Relaxed structures from a DFT study of one Ta atom on free-standing monolayer 1H-WS2 with one S vacancy in the upper face

They can include metastable forms and reference structures, such as a clean host or a free molecule. Learned potentials proposed many of the starting structures, and made any amorphous part.

A slab (S53TaW27, net moment 3 μB), relaxed in r2SCAN+rVV10:
81
Lattice="14.2655 8.2362 0 -14.2655 8.2362 0 0 0 17" pbc="T T F"
S -0.002 0.002 6.723
S 1.565 2.831 6.811
S -11.028 8.209 6.797
S -1.668 13.703 6.811
S 1.642 13.683 6.797
S -4.756 2.747 6.921
S -1.595 2.746 6.879
S 4.752 2.751 6.902
S -9.463 5.464 6.878
S -6.326 5.49 6.926
S -3.173 5.493 6.926
S -0.014 5.526 6.905
S 3.165 5.505 6.92
S 6.324 5.494 6.929
S 9.474 5.487 6.905
S -7.919 8.246 6.917
S -4.758 8.239 6.936
S -1.595 8.25 6.929
S 1.581 8.248 6.927
S 4.752 8.238 6.937
S 7.923 8.238 6.927
S 11.092 8.245 6.88
S -6.352 10.98 6.927
S -3.184 10.98 6.919
S -0.005 10.982 6.902
S 3.165 10.972 6.917
S 6.349 10.971 6.926
W -12.674 9.142 8.265
W 0.011 14.643 8.266
W -1.507 0.872 8.413
W 3.149 3.647 8.45
W -0.02 3.664 8.427
W -11.084 6.399 8.384
W 11.084 6.422 8.427
W -9.539 9.154 8.45
W -1.583 11.922 8.449
W -3.163 3.647 8.474
W -6.337 3.659 8.49
W 6.325 3.659 8.486
W -7.925 6.408 8.472
W -4.752 6.405 8.496
W -1.591 6.414 8.486
W 1.574 6.412 8.482
W 4.743 6.405 8.496
W 7.916 6.408 8.487
W 6.343 9.15 8.497
W -6.349 9.155 8.494
W -3.176 9.163 8.495
W -0.005 9.166 8.486
W 3.164 9.158 8.494
W 9.527 9.153 8.475
W -4.765 11.904 8.481
W 1.569 11.921 8.45
W 4.755 11.896 8.472
S -4.74 2.737 10.045
S -1.54 2.673 10.005
S 1.516 2.654 9.954
S 4.721 2.735 10.028
S -9.533 5.505 10.006
S -0.008 5.472 10.028
S 3.146 5.465 10.039
S 9.524 5.507 10.028
S -11.227 8.203 9.98
S -7.963 8.24 10.034
S 11.182 8.234 10.005
S -3.159 11.016 10.038
S -0.008 11.018 10.028
S 3.148 11.013 10.035
S -1.539 13.832 9.953
S 1.548 13.859 9.981
S -6.347 5.493 10.05
S -3.161 5.474 10.051
S 6.331 5.488 10.054
S -4.76 8.241 10.059
S -1.587 8.247 10.053
S 1.575 8.242 10.052
S 4.749 8.239 10.059
S 7.945 8.238 10.051
S -6.35 10.988 10.052
S 6.335 10.987 10.051
Ta -13.872 8.012 10.277

A slab (S53TaW27, net moment 3 μB), relaxed in r2SCAN+rVV10:
81
Lattice="14.2655 8.2362 0 -14.2655 8.2362 0 0 0 17" pbc="T T F"
S -0.001 0.019 6.723
S -1.596 2.838 6.796
S 1.594 2.838 6.796
S -11.034 8.196 6.81
S 11.032 8.196 6.81
S -4.759 2.761 6.901
S 4.757 2.761 6.901
S -9.489 5.482 6.905
S -6.334 5.503 6.926
S -3.183 5.512 6.916
S 3.181 5.512 6.916
S 6.332 5.503 6.926
S 9.487 5.482 6.905
S -0.001 5.566 6.877
S -7.917 8.246 6.919
S 7.915 8.246 6.919
S -4.756 8.253 6.936
S -1.592 8.27 6.926
S 1.589 8.27 6.926
S 4.754 8.253 6.936
S -6.347 10.987 6.928
S -3.171 11 6.926
S -0.001 11.001 6.92
S 3.168 11 6.926
S 6.345 10.987 6.928
S -1.58 13.74 6.88
S 1.578 13.74 6.88
W -1.581 0.946 8.265
W 1.579 0.946 8.265
W -3.159 3.655 8.449
W -0.001 3.694 8.384
W 3.156 3.655 8.449
W -9.534 9.161 8.449
W 9.532 9.161 8.449
W -3.163 14.644 8.427
W 3.161 14.644 8.427
W -0.001 14.753 8.414
W -6.332 3.67 8.485
W 6.33 3.67 8.485
W -7.927 6.415 8.481
W -4.754 6.418 8.493
W -1.587 6.426 8.472
W 1.585 6.426 8.472
W 4.752 6.418 8.493
W 7.925 6.415 8.481
W -6.348 9.162 8.495
W -3.172 9.175 8.496
W -0.001 9.176 8.489
W 3.17 9.175 8.496
W 6.346 9.162 8.495
W -4.76 11.909 8.486
W -1.577 11.931 8.474
W 1.575 11.931 8.474
W 4.758 11.909 8.486
S -4.729 2.742 10.027
S -1.491 2.669 9.981
S 1.489 2.669 9.98
S 4.727 2.742 10.027
S -9.532 5.515 10.027
S -3.155 5.477 10.033
S -0.001 5.484 10.005
S 3.153 5.477 10.033
S 9.53 5.515 10.027
S -11.21 8.243 9.953
S -7.961 8.25 10.037
S -1.584 8.249 10.05
S 1.582 8.249 10.05
S 7.959 8.25 10.037
S 11.208 8.243 9.953
S -0.001 11.02 10.044
S 3.158 11.019 10.05
S -1.545 13.824 10.005
S 1.543 13.824 10.005
S -6.342 5.5 10.051
S 6.34 5.5 10.051
S -4.758 8.251 10.058
S 4.756 8.251 10.058
S -6.349 10.996 10.053
S -3.16 11.019 10.05
S 6.347 10.996 10.052
Ta -0.001 0.475 10.277

A slab (S53TaW27, net moment 3 μB), relaxed in r2SCAN+rVV10:
81
Lattice="14.2655 8.2362 0 -14.2655 8.2362 0 0 0 17" pbc="T T F"
Ta -1.659 0.958 6.108
S -1.578 2.829 7.612
S -14.217 8.207 7.553
S 11.026 8.187 7.612
S -4.773 2.755 7.723
S 1.63 2.77 7.659
S -9.517 5.494 7.742
S -3.18 5.5 7.746
S 0.018 5.521 7.726
S 7.911 8.238 7.746
S -11.087 8.259 7.691
S -9.495 10.988 7.746
S 0.001 10.963 7.747
S -4.773 13.694 7.726
S -1.584 13.675 7.659
S 1.569 13.707 7.691
S -6.348 5.495 7.76
S 3.187 5.505 7.751
S 6.339 5.491 7.759
S -7.927 8.237 7.756
S -4.762 8.232 7.769
S -1.587 8.235 7.759
S 1.593 8.246 7.761
S 4.755 8.243 7.769
S -6.345 10.969 7.761
S -3.175 10.959 7.751
S 3.167 10.981 7.756
S 6.331 10.985 7.76
W -1.489 0.859 9.156
W 1.517 0.949 9.177
W 0.04 3.642 9.24
W -3.135 14.616 9.24
W -0.064 14.683 9.177
W -3.172 3.634 9.278
W -6.34 3.66 9.314
W 3.171 3.657 9.293
W 6.342 3.661 9.322
W -11.138 6.43 9.261
W -7.942 6.41 9.317
W -4.757 6.398 9.325
W -1.58 6.393 9.304
W 1.594 6.407 9.312
W 4.76 6.409 9.327
W 7.938 6.407 9.304
W -6.35 9.145 9.331
W -3.171 9.144 9.327
W 0 9.148 9.322
W -9.529 9.157 9.298
W 3.17 9.161 9.331
W 6.345 9.156 9.325
W 9.532 9.165 9.278
W -4.753 11.887 9.312
W -1.582 11.896 9.293
W 1.57 11.909 9.298
W 4.743 11.908 9.317
S -1.515 2.636 10.764
S 1.542 2.681 10.82
S 0.007 5.447 10.846
S 11.225 8.229 10.764
S -11.218 8.26 10.8
S -4.715 13.742 10.847
S -1.552 13.795 10.82
S 1.502 13.82 10.8
S -4.73 2.73 10.86
S 4.739 2.74 10.872
S -9.563 5.52 10.857
S -6.351 5.486 10.882
S -3.154 5.451 10.864
S 3.167 5.474 10.877
S 6.357 5.496 10.881
S -7.96 8.237 10.882
S -4.758 8.227 10.892
S -1.582 8.217 10.881
S 1.584 8.233 10.887
S 4.761 8.242 10.892
S 7.967 8.241 10.864
S -6.338 10.983 10.887
S -3.159 10.991 10.877
S -0.004 10.997 10.872
S 3.152 11.01 10.882
S 6.338 10.992 10.882

A slab (S53TaW27, net moment 1 μB), relaxed in r2SCAN+rVV10:
81
Lattice="14.2655 8.2362 0 -14.2655 8.2362 0 0 0 17" pbc="T T F"
Ta -0.002 1.949 6.317
S -1.836 2.795 7.281
S 1.83 2.794 7.287
S -0.001 16.35 7.253
S -11.015 8.228 7.406
S 11.013 8.228 7.405
S -6.353 5.497 7.549
S -3.216 5.526 7.51
S -0.001 5.485 7.486
S 3.214 5.526 7.511
S 6.351 5.497 7.549
S -7.898 8.237 7.538
S -1.589 8.242 7.535
S 1.587 8.241 7.535
S 7.895 8.237 7.538
S -9.429 10.99 7.515
S -3.165 10.976 7.543
S -0.001 10.972 7.535
S 3.163 10.975 7.543
S 9.426 10.99 7.515
S -4.778 13.71 7.516
S -1.578 13.695 7.465
S 1.577 13.695 7.465
S 4.776 13.71 7.516
S -4.757 8.246 7.559
S 4.755 8.246 7.559
S -6.321 10.978 7.554
S 6.319 10.978 7.554
W -12.658 9.092 8.862
W 12.655 9.092 8.861
W 0 3.554 8.95
W -3.231 3.664 9.042
W 3.23 3.664 9.043
W -11.104 6.428 9.017
W 11.102 6.428 9.017
W 0 14.722 8.956
W -7.935 6.411 9.102
W -4.765 6.409 9.111
W -1.594 6.384 9.065
W 1.591 6.384 9.066
W 4.763 6.409 9.112
W 7.933 6.411 9.102
W -9.512 9.149 9.064
W -0.001 9.145 9.1
W 9.51 9.15 9.064
W -6.337 9.155 9.123
W -3.163 9.153 9.115
W 3.161 9.153 9.115
W 6.335 9.155 9.123
W -7.901 11.901 9.112
W -4.74 11.901 9.107
W -1.575 11.911 9.084
W 1.574 11.911 9.085
W 4.738 11.901 9.108
W 7.899 11.901 9.112
S -1.556 2.631 10.471
S 1.554 2.632 10.472
S -0.001 5.377 10.56
S -9.56 5.521 10.638
S -3.158 5.46 10.642
S 3.156 5.461 10.642
S 9.558 5.521 10.638
S -11.21 8.245 10.565
S 11.208 8.245 10.564
S -9.516 10.97 10.646
S 9.515 10.97 10.645
S -1.537 13.838 10.579
S 1.535 13.838 10.58
S -6.355 5.497 10.677
S 6.354 5.497 10.677
S -7.957 8.243 10.664
S -4.749 8.236 10.683
S -1.576 8.201 10.656
S 1.574 8.201 10.656
S 4.747 8.236 10.683
S 7.955 8.243 10.664
S -6.323 10.991 10.683
S -3.145 11.002 10.67
S -0.001 10.997 10.656
S 3.143 11.002 10.67
S 6.321 10.991 10.683

A slab (S53TaW27, net moment 1 μB), relaxed in r2SCAN+rVV10:
81
Lattice="14.2655 8.2362 0 -14.2655 8.2362 0 0 0 17" pbc="T T F"
Ta 1.633 0.966 6.105
S 1.557 2.838 7.616
S -11.05 8.2 7.617
S 14.194 8.217 7.554
S -1.652 2.781 7.661
S 4.751 2.766 7.727
S -0.04 5.532 7.728
S 3.158 5.511 7.748
S 9.495 5.505 7.745
S -7.934 8.249 7.749
S 11.065 8.27 7.693
S -0.023 10.974 7.749
S 9.473 10.999 7.749
S -1.591 13.717 7.693
S 1.563 13.685 7.661
S 4.751 13.706 7.729
S -6.361 5.502 7.761
S -3.208 5.516 7.753
S 6.327 5.506 7.763
S 1.565 8.246 7.761
S 4.74 8.242 7.771
S 7.905 8.248 7.758
S -4.777 8.254 7.771
S -1.615 8.256 7.764
S -6.353 10.996 7.763
S -3.189 10.992 7.758
S 3.154 10.969 7.753
S 6.323 10.979 7.764
W 1.465 0.869 9.16
W -1.538 0.961 9.179
W -0.061 3.653 9.242
W 3.113 14.626 9.242
W 0.043 14.693 9.178
W 3.151 3.644 9.281
W -3.193 3.668 9.295
W 6.318 3.67 9.317
W -7.96 6.418 9.306
W -4.782 6.42 9.329
W -1.616 6.418 9.314
W 1.558 6.403 9.306
W 4.735 6.409 9.328
W 7.92 6.421 9.32
W 11.117 6.441 9.263
W -9.554 9.176 9.281
W -6.367 9.167 9.328
W -3.192 9.172 9.333
W -0.022 9.159 9.324
W 3.149 9.155 9.329
W 6.328 9.156 9.333
W 9.507 9.168 9.3
W -4.765 11.919 9.32
W -1.592 11.92 9.301
W 1.561 11.907 9.295
W 4.731 11.898 9.315
W 7.902 11.908 9.324
S 1.492 2.646 10.767
S -1.564 2.693 10.822
S -0.028 5.458 10.849
S -11.248 8.24 10.767
S 11.197 8.272 10.801
S -1.523 13.831 10.802
S 1.53 13.805 10.822
S 4.693 13.752 10.849
S 4.708 2.741 10.863
S -4.761 2.751 10.874
S -6.379 5.507 10.884
S -3.188 5.485 10.879
S 3.132 5.462 10.866
S 6.329 5.497 10.885
S 9.542 5.531 10.86
S -1.606 8.243 10.889
S 1.56 8.228 10.884
S 4.736 8.238 10.895
S 7.938 8.247 10.884
S -7.989 8.252 10.866
S -4.783 8.253 10.895
S -6.36 11.002 10.885
S -3.173 11.021 10.885
S -0.018 11.007 10.874
S 3.137 11.002 10.88
S 6.316 10.993 10.889

A slab (S53TaW27, net moment 3 μB), relaxed in r2SCAN+rVV10:
81
Lattice="14.2655 8.2362 0 -14.2655 8.2362 0 0 0 17" pbc="T T F"
S 14.164 8.198 5.797
S -11.078 8.257 5.929
S -1.624 2.751 6.004
S 1.583 2.796 5.983
S 4.735 2.789 6.044
S 9.468 5.491 6.043
S -7.878 8.191 5.995
S 11.039 8.251 5.984
S -1.597 13.707 5.991
S 1.587 13.749 6.032
S -6.354 5.478 6.073
S -3.182 5.49 6.075
S -0.022 5.486 6.082
S 3.149 5.498 6.097
S 6.313 5.487 6.091
S -4.743 8.229 6.068
S -1.586 8.238 6.091
S 1.571 8.239 6.111
S 4.724 8.242 6.114
S 7.88 8.246 6.077
S -6.36 10.994 6.056
S -3.177 10.98 6.065
S 0 10.988 6.086
S 3.144 10.994 6.104
S 6.299 10.993 6.096
S 9.476 10.989 6.068
S 4.695 13.754 6.079
Ta 1.449 0.851 7.403
W 12.694 9.102 7.478
W -9.48 9.15 7.515
W -0.04 14.732 7.489
W -3.184 3.642 7.62
W -0.032 3.602 7.593
W 3.14 3.652 7.634
W -7.951 6.415 7.613
W -4.767 6.4 7.636
W -1.603 6.398 7.649
W 7.908 6.412 7.635
W 11.093 6.42 7.558
W -11.159 6.531 7.606
W -6.344 9.152 7.604
W -3.177 9.158 7.641
W 9.496 9.151 7.614
W -7.939 11.878 7.634
W -4.766 11.905 7.618
W -1.594 11.921 7.618
W 1.56 11.946 7.642
W 7.901 11.898 7.644
W 1.562 6.391 7.663
W 4.73 6.399 7.669
W -0.015 9.165 7.661
W 3.145 9.167 7.676
W 6.316 9.162 7.662
W 4.717 11.93 7.656
S -1.571 2.621 9.125
S -7.948 8.24 9.146
S 11.167 8.228 9.114
S -1.561 13.829 9.119
S 1.504 13.9 9.13
S 1.55 2.649 9.242
S -0.031 5.431 9.192
S -6.37 5.499 9.193
S -3.185 5.465 9.2
S 3.14 5.468 9.223
S 6.336 5.476 9.206
S 9.53 5.511 9.164
S -9.584 5.578 9.176
S -4.774 8.239 9.191
S -1.604 8.237 9.213
S 1.558 8.234 9.228
S 4.736 8.24 9.231
S 7.929 8.24 9.202
S -6.339 10.973 9.183
S -3.176 11.01 9.188
S -0.021 11.028 9.205
S 3.133 11.031 9.224
S 6.31 11.007 9.218
S 9.502 10.969 9.191
S 4.691 2.72 9.251
W -11.152 9.09 9.525
S -11.212 7.775 11.203

A slab (S53TaW27, net moment 3 μB), relaxed in r2SCAN+rVV10:
81
Lattice="14.2655 8.2362 0 -14.2655 8.2362 0 0 0 17" pbc="T T F"
S -0.015 15.924 5.756
Ta 0.001 0.732 7.521
S -1.556 2.678 8.024
S 1.556 2.679 8.027
S -9.513 5.5 8.094
S -6.341 5.495 8.099
S -3.17 5.473 8.093
S -0.001 5.475 8.086
S 3.169 5.473 8.094
S 6.339 5.496 8.099
S 9.511 5.5 8.094
S -7.927 8.244 8.104
S -4.747 8.245 8.099
S -1.583 8.243 8.091
S 1.581 8.243 8.092
S 4.745 8.245 8.1
S 7.925 8.243 8.104
S -11.108 8.252 8.093
S 11.104 8.252 8.092
S -9.499 10.974 8.101
S -6.336 10.987 8.101
S -3.152 11.014 8.093
S -0.001 11.016 8.089
S 3.15 11.014 8.093
S 6.334 10.987 8.101
S 9.498 10.974 8.1
S -1.539 13.817 8.069
S 1.538 13.818 8.069
W -0.001 3.618 9.64
W -11.113 6.431 9.642
W -1.582 6.394 9.646
W 1.581 6.395 9.647
W 11.111 6.431 9.642
W -0.001 9.17 9.65
W -1.565 11.955 9.647
W 1.563 11.955 9.647
W -0.001 14.885 9.567
W -3.165 3.625 9.651
W 3.164 3.626 9.652
W -6.342 3.665 9.662
W 6.34 3.665 9.663
W -7.927 6.412 9.663
W -4.748 6.405 9.657
W 4.746 6.405 9.657
W 7.925 6.412 9.663
W -12.688 9.082 9.68
W 12.686 9.082 9.677
W -9.511 9.157 9.674
W -6.335 9.155 9.663
W -3.159 9.172 9.655
W 3.157 9.172 9.655
W 6.333 9.156 9.664
W 9.509 9.157 9.675
W -4.746 11.91 9.656
W 4.744 11.91 9.657
S -1.548 2.691 11.21
S 1.546 2.692 11.212
S -4.747 2.754 11.228
S 4.746 2.754 11.228
S -9.53 5.502 11.215
S -6.337 5.497 11.223
S -3.161 5.465 11.209
S -0.001 5.46 11.2
S 3.159 5.465 11.21
S 6.335 5.497 11.224
S 9.528 5.502 11.214
S -11.11 8.203 11.244
S -7.92 8.239 11.23
S -4.739 8.243 11.219
S -1.579 8.238 11.209
S 1.577 8.238 11.209
S 4.737 8.243 11.219
S 7.918 8.239 11.23
S 11.109 8.203 11.243
S -6.331 10.99 11.222
S -3.144 11.02 11.214
S -0.001 11.02 11.208
S 3.142 11.02 11.214
S 6.329 10.991 11.223
S -1.506 13.857 11.172
S 1.504 13.857 11.172

A slab (S53TaW27, net moment 3 μB), relaxed in r2SCAN+rVV10:
81
Lattice="14.2655 8.2362 0 -14.2655 8.2362 0 0 0 17" pbc="T T F"
Ta 1.172 0.677 6.395
S 13.522 7.806 6.404
S -1.576 2.744 7.304
S 10.95 8.258 7.307
S -1.64 13.59 7.306
S 1.589 13.736 7.303
S -4.771 2.763 7.417
S 1.635 2.856 7.362
S -9.469 5.477 7.42
S -3.163 5.501 7.432
S 0.009 5.534 7.42
S 9.449 5.456 7.387
S -10.975 8.225 7.362
S 7.891 8.242 7.442
S -3.182 10.949 7.442
S 0.007 10.96 7.417
S 3.182 10.982 7.432
S 4.796 2.769 7.458
S -6.327 5.499 7.46
S 3.201 5.517 7.472
S 6.333 5.499 7.471
S -4.742 8.231 7.475
S -1.581 8.246 7.457
S 1.598 8.244 7.46
S -7.887 8.25 7.472
S 4.757 8.251 7.475
S -6.337 10.971 7.471
S 6.35 10.981 7.457
W 12.757 9.001 8.679
W -0.092 14.783 8.678
W 1.681 0.971 8.916
W -3.14 3.63 8.94
W 0.011 3.648 8.917
W -11.101 6.422 8.917
W 11.085 6.4 8.856
W 1.573 11.939 8.94
W -6.327 3.664 9.013
W 3.21 3.669 9.024
W 6.357 3.671 9.037
W -7.919 6.41 9.016
W -4.736 6.394 9.026
W -1.575 6.403 9.001
W 1.591 6.41 9.016
W 4.766 6.428 9.044
W 7.934 6.413 9.004
W -9.484 9.183 9.024
W -6.316 9.15 9.044
W -3.159 9.151 9.031
W 0.01 9.161 9.013
W 3.17 9.175 9.026
W 6.346 9.162 9.031
W 9.506 9.162 8.967
W -4.745 11.901 9.004
W -1.578 11.888 8.967
W 4.757 11.907 9
S -1.503 2.53 10.374
S 11.256 8.228 10.386
S -1.512 13.87 10.386
S 1.439 13.906 10.374
S -4.7 2.738 10.542
S 1.548 2.73 10.532
S -0.004 5.441 10.539
S 9.573 5.528 10.523
S -11.128 8.212 10.532
S 0.021 11.033 10.542
S 4.71 13.75 10.538
S 4.766 2.752 10.605
S -3.131 5.43 10.554
S -6.333 5.487 10.583
S 3.17 5.497 10.592
S 6.366 5.51 10.595
S -7.92 8.234 10.592
S -4.73 8.222 10.602
S -1.565 8.23 10.581
S 1.585 8.245 10.583
S 7.967 8.244 10.572
S 4.755 8.266 10.602
S -6.311 10.995 10.595
S -3.143 11.014 10.572
S 3.136 11.046 10.554
S 6.344 11.002 10.581

A slab (S53TaW27, net moment 3 μB), relaxed in r2SCAN+rVV10:
81
Lattice="14.2655 8.2362 0 -14.2655 8.2362 0 0 0 17" pbc="T T F"
S -0.007 0.114 6.812
S -1.611 2.936 6.801
S 1.583 2.998 6.759
S 9.218 5.338 6.926
S -0.022 5.67 6.902
S -1.927 13.59 6.89
S 1.863 13.641 6.89
S 5.017 13.569 6.913
S -6.259 5.427 7.012
S 6.23 5.445 7.007
S -3.183 5.544 6.967
S 3.156 5.578 6.953
S 11.155 8.139 7.047
S -11.136 8.161 6.983
S -7.968 8.176 7.013
S -4.816 8.218 7.005
S 4.786 8.242 7.005
S 7.956 8.178 7.032
S -1.625 8.32 6.974
S 1.585 8.331 6.97
S -9.566 10.931 6.98
S -6.466 10.89 7.014
S -3.295 10.941 7.014
S 6.443 10.889 7.019
S 9.552 10.906 7.006
S 3.247 10.964 7.004
S -0.031 11.07 6.992
W -1.439 1.254 8.404
W 1.474 1.316 8.351
W -0.016 3.829 8.428
W 1.269 15.292 8.444
W -3.134 3.701 8.518
W 3.12 3.728 8.492
W -1.597 6.484 8.515
W 1.562 6.492 8.508
W -9.584 9.101 8.541
W -0.021 9.225 8.535
W 1.629 11.888 8.538
W 3.554 14.376 8.535
Ta -1.232 15.114 8.541
W 6.231 3.607 8.573
W -7.838 6.328 8.581
W 7.798 6.325 8.59
W -4.735 6.399 8.57
W 4.703 6.42 8.564
W -6.416 9.085 8.587
W -3.242 9.139 8.564
W 6.388 9.091 8.594
W 9.577 9.083 8.575
W 3.199 9.161 8.558
W -4.925 11.818 8.586
W 4.888 11.824 8.578
W 8.006 11.833 8.585
W -1.695 11.86 8.558
W -3.602 14.382 8.565
S -11.387 8.199 9.97
S 11.382 8.188 10.009
S -4.652 2.687 10.122
S 4.625 2.697 10.099
S -1.495 2.874 10.084
S 1.493 2.888 10.065
S 6.206 5.439 10.149
S -3.13 5.513 10.104
S 3.101 5.527 10.092
S -0.013 5.59 10.061
S -8.014 8.181 10.137
S -4.796 8.21 10.147
S 4.754 8.229 10.145
S -1.598 8.286 10.101
S 1.564 8.293 10.095
S -3.271 10.932 10.126
S -0.018 11.045 10.093
S 3.211 10.969 10.113
S 1.746 13.681 10.115
S 9.243 5.347 10.241
S -6.251 5.435 10.151
S 7.978 8.176 10.152
S -6.479 10.894 10.156
S 6.438 10.9 10.16
S -1.87 13.585 10.228
S 4.965 13.592 10.225

A slab (S53TaW27, net moment 3 μB), relaxed in r2SCAN+rVV10:
81
Lattice="14.2655 8.2362 0 -14.2655 8.2362 0 0 0 17" pbc="T T F"
S -1.585 13.214 5.771
Ta -1.505 14.496 7.534
S -0.015 16.461 7.848
S -1.597 2.73 7.971
S 1.602 2.716 7.994
S -6.34 5.502 8.036
S -3.173 5.497 8.025
S 0 5.502 8.016
S 3.17 5.49 8.045
S -11.096 8.244 8.012
S 7.915 8.219 8.05
S 11.135 8.178 7.953
S -1.588 8.268 8.043
S 1.575 8.262 8.048
S 6.331 10.98 8.043
S 9.504 10.97 8.023
S 4.744 13.728 8.035
S 4.761 2.75 8.052
S 6.344 5.49 8.069
S -7.928 8.249 8.05
S 4.748 8.237 8.058
S -4.748 8.266 8.053
S -6.334 10.992 8.073
S 3.15 10.994 8.057
S -3.143 11.058 8.071
S -0.032 11.054 8.062
S -4.742 13.718 8.088
S 1.504 13.736 8.073
W -0.002 3.627 9.541
W -12.752 9.089 9.52
W 12.74 9.114 9.493
W -3.161 3.64 9.568
W 3.155 3.643 9.597
W -6.338 3.661 9.59
W 6.333 3.66 9.63
W -11.117 6.417 9.591
W -7.932 6.41 9.601
W -4.749 6.413 9.598
W -1.586 6.409 9.587
W 1.576 6.408 9.595
W 4.745 6.403 9.62
W 7.927 6.408 9.639
W 9.527 9.134 9.583
W -9.531 9.155 9.606
W -6.344 9.156 9.622
W -3.159 9.185 9.616
W -0.012 9.184 9.611
W 3.163 9.162 9.617
W 6.343 9.153 9.613
W -4.748 11.911 9.641
W 1.568 11.916 9.629
W 4.749 11.905 9.608
W -1.573 12.025 9.614
W 11.088 6.414 9.679
W 0.056 14.787 9.682
S -1.538 2.666 11.094
S 1.524 2.655 11.112
S -3.158 5.47 11.145
S -0.008 5.455 11.13
S -11.195 8.243 11.133
S 11.192 8.283 11.142
S 9.524 10.967 11.139
S 4.729 2.74 11.177
S -9.523 5.508 11.159
S -6.336 5.492 11.156
S 3.142 5.475 11.166
S 6.326 5.494 11.192
S 9.491 5.481 11.229
S -7.946 8.233 11.173
S -4.743 8.243 11.172
S -1.584 8.239 11.163
S 1.568 8.242 11.167
S 4.751 8.241 11.178
S 7.953 8.256 11.175
S -6.344 10.977 11.193
S -3.124 11.03 11.179
S -0.032 11.025 11.179
S 3.167 10.994 11.181
S 6.346 10.992 11.165
S -1.53 13.849 11.212
S 1.598 13.766 11.196

A slab (S53TaW27, net moment 3 μB), relaxed in r2SCAN+rVV10:
81
Lattice="14.2655 8.2362 0 -14.2655 8.2362 0 0 0 17" pbc="T T F"
S -7.603 8.074 6.482
S 4.765 2.856 6.638
S 10.884 8.189 6.603
S -6.301 10.987 6.649
S -1.617 2.774 6.74
S -6.286 5.426 6.737
S 3.13 5.534 6.716
S 6.31 5.51 6.699
S 9.442 5.48 6.681
S -4.605 8.173 6.677
S -1.53 8.197 6.736
S 4.711 8.273 6.744
S 7.818 8.252 6.715
S -3.153 10.959 6.689
S -0.003 10.992 6.732
S -1.651 13.703 6.664
S -3.137 5.443 6.765
S 0.019 5.422 6.796
S -9.579 5.561 6.822
S 1.583 8.24 6.763
S -10.916 8.279 6.784
S 14.119 8.252 6.801
S 3.163 11.032 6.763
S 6.298 11.025 6.768
S 9.484 10.98 6.759
S 1.582 13.808 6.789
S 1.59 2.453 7.133
W -9.029 9.121 7.984
W 11.02 6.397 8.228
W -6.187 9.119 8.191
W 12.377 9.11 8.181
W -7.915 11.887 8.215
W -4.756 11.884 8.236
W -3.179 3.624 8.338
W -7.854 6.404 8.258
W -4.71 6.383 8.299
W -1.565 6.385 8.33
W 1.584 6.41 8.343
W 4.73 6.427 8.293
W 7.872 6.41 8.268
W -3.116 9.138 8.274
W 9.402 9.125 8.281
W 0.002 9.161 8.307
W 3.149 9.188 8.322
W 6.286 9.176 8.311
W -1.619 11.899 8.267
W 1.55 11.92 8.305
W 7.917 11.884 8.327
W 4.732 11.951 8.342
W -0.121 14.611 8.256
W -0.044 3.645 8.42
W 3.176 3.82 8.353
W -11.186 6.548 8.439
W -11.305 9.424 8.806
Ta 0.519 0.735 8.977
S 6.321 5.449 9.823
S 9.466 5.469 9.805
S -7.77 8.243 9.764
S -4.685 8.232 9.835
S 10.974 8.173 9.833
S -9.524 10.839 9.794
S -6.323 10.953 9.774
S -3.185 10.984 9.828
S -1.668 13.764 9.83
S -1.605 2.596 9.917
S -6.316 5.489 9.864
S -3.159 5.465 9.892
S -0.013 5.505 9.929
S -9.508 5.593 9.876
S 3.194 5.577 9.929
S -1.568 8.239 9.872
S 7.849 8.218 9.861
S 1.573 8.265 9.886
S 4.728 8.254 9.874
S 9.475 10.941 9.884
S -0.042 11 9.856
S 3.135 11.031 9.889
S 6.309 11.005 9.892
S 1.428 13.729 9.862
S 1.588 2.88 10.123
S -11.752 7.971 10.518

A slab (S53TaW27, net moment 3 μB), relaxed in r2SCAN+rVV10:
81
Lattice="14.2655 8.2362 0 -14.2655 8.2362 0 0 0 17" pbc="T T F"
S -0.474 0.295 5.756
Ta -13.634 7.883 7.521
S -11.172 8.258 8.025
S 1.537 13.799 8.026
S -4.73 2.742 8.089
S -1.534 2.674 8.069
S 1.589 2.742 8.092
S 4.75 2.773 8.101
S -9.529 5.512 8.087
S -6.34 5.498 8.092
S -3.156 5.472 8.093
S 0.003 5.499 8.094
S 3.172 5.5 8.104
S 6.343 5.507 8.101
S 9.515 5.501 8.094
S -4.756 8.237 8.1
S -1.588 8.243 8.101
S 1.585 8.248 8.1
S 11.193 8.245 8.069
S -7.945 8.258 8.094
S 4.763 8.253 8.1
S 7.958 8.25 8.093
S -6.34 10.993 8.1
S -3.168 10.992 8.104
S -0.017 10.989 8.101
S 3.15 11.005 8.094
S 6.343 10.994 8.092
S -1.57 13.743 8.093
W -1.379 0.807 9.568
W -3.135 3.626 9.647
W 0.009 3.647 9.642
W -11.136 6.441 9.64
W -7.941 6.422 9.647
W 11.121 6.422 9.642
W 9.567 9.154 9.647
W 4.743 11.919 9.647
W 1.517 0.957 9.678
W -6.328 3.665 9.65
W 3.171 3.672 9.675
W 6.34 3.673 9.663
W -4.748 6.399 9.655
W -1.583 6.404 9.657
W 1.586 6.416 9.663
W 4.757 6.423 9.664
W 7.938 6.422 9.657
W -9.548 9.178 9.652
W -6.349 9.158 9.657
W -3.174 9.158 9.664
W -0.001 9.162 9.663
W 3.169 9.172 9.657
W 6.36 9.165 9.655
W -4.754 11.908 9.663
W -1.585 11.908 9.675
W 1.553 11.932 9.652
W -0.061 14.697 9.679
S -1.517 2.624 11.172
S -4.727 2.74 11.208
S 4.754 2.747 11.228
S 1.545 2.763 11.244
S -9.541 5.52 11.2
S -6.347 5.497 11.21
S -3.155 5.462 11.214
S -0.004 5.483 11.215
S 3.171 5.509 11.231
S 6.348 5.509 11.223
S 9.525 5.515 11.215
S -11.166 8.244 11.211
S -4.762 8.231 11.219
S -1.587 8.237 11.223
S -7.957 8.254 11.21
S 1.588 8.25 11.224
S 4.765 8.261 11.219
S 7.968 8.254 11.214
S 11.244 8.255 11.172
S -6.341 10.988 11.224
S -3.175 10.988 11.23
S 0.007 10.999 11.228
S 3.148 11.017 11.21
S 6.341 11.001 11.21
S -1.611 13.77 11.244
S 1.553 13.801 11.212
